Relaxed point defects in TaLiZnO4 (Imma)

Each is one defect in a periodic cell, named by the atoms that it adds and removes. Nearby atoms may have rearranged, and its site needn't be the most stable one. Unless it was free, the lattice is the bulk crystal's, which may come from another functional.

One O vacancy (Li12O47Ta12Zn12), relaxed in r2SCAN:
83
Lattice="-5.857 0 8.5141 -5.857 0 -8.5141 8.7856 -9.2342 12.7711" pbc="T T T"
O -5.871 -0.009 -6.592
Li -4.42 -1.389 -6.409
O -4.252 -1.547 -4.294
Zn -5.834 -1.546 -3.02
Zn -2.94 -2.02 -1.638
O -1.316 -4.611 0.007
O -4.548 -1.575 0.004
O -1.306 -1.557 0.022
O -7.177 -1.522 -0.004
Ta -5.742 -0.03 -0.017
Ta -0.114 -0.018 -0.009
Zn -2.93 -4.578 1.226
O 0.018 -6.207 1.927
O 0.022 -3.052 1.948
O -5.878 -3.032 1.935
O -5.839 -0.025 1.914
Li 1.455 -7.652 2.14
Li -4.384 -1.575 2.136
Li -1.484 -1.538 2.143
Li -7.285 -1.431 2.099
O -8.785 -0.06 2.328
O -2.925 -0.036 2.346
O -2.935 -3.015 2.356
Zn -0.01 -4.642 3.056
O -7.459 -1.556 4.226
O 1.597 -7.646 4.275
O -4.257 -4.609 4.274
O -1.602 -4.617 4.273
O 1.617 -4.547 4.312
Ta -2.881 -3.089 4.285
O -4.259 -1.54 4.279
O -1.603 -1.532 4.276
Ta -2.975 -0.01 4.27
Zn -0.018 -7.686 5.5
Zn -5.879 -1.555 5.502
O -2.922 -6.095 6.181
O 2.915 -6.049 6.224
O -2.937 -3.107 6.207
Li -1.476 -4.657 6.403
Li 1.351 -4.69 6.366
Li -7.212 -4.643 6.369
Li -4.372 -4.608 6.404
O -0.013 -6.113 6.61
O -5.855 -3.141 6.605
O -0.004 -3.147 6.588
Zn 2.921 -7.679 7.302
Zn -2.927 -1.507 7.305
O -1.332 -7.69 8.533
O 1.323 -7.694 8.535
O 4.536 -7.69 8.513
Ta 0.034 -6.162 8.547
Ta 5.824 -6.139 8.51
O -4.525 -4.622 8.507
O -1.333 -4.63 8.513
O 1.314 -4.62 8.53
Ta -5.82 -3.051 8.54
Ta -0.039 -3.068 8.519
O -4.539 -1.506 8.522
Zn -2.928 -4.691 9.67
O 5.854 -9.224 10.422
O 0.001 -9.166 10.453
O -0.025 -6.188 10.471
Li 4.4 -7.689 10.636
Li -1.453 -7.704 10.675
Li 1.469 -7.741 10.654
O 2.935 -9.178 10.835
O 2.936 -6.173 10.844
O -2.919 -3.038 10.766
O -2.94 -6.149 10.899
Zn 0.006 -4.593 11.568
Ta -2.972 -3.055 12.605
O -1.612 -7.673 12.794
O 1.614 -7.706 12.764
O 4.267 -7.676 12.759
Ta -2.867 -6.167 12.82
Ta 2.866 -6.178 12.766
O -1.62 -4.543 12.828
Zn 0.02 -7.732 13.998
O 0.006 -6.118 15.097
Zn 2.939 -7.679 15.792
O 1.339 -7.68 17.029
Ta 0.05 -9.208 17.061
O 2.923 -9.166 19.36
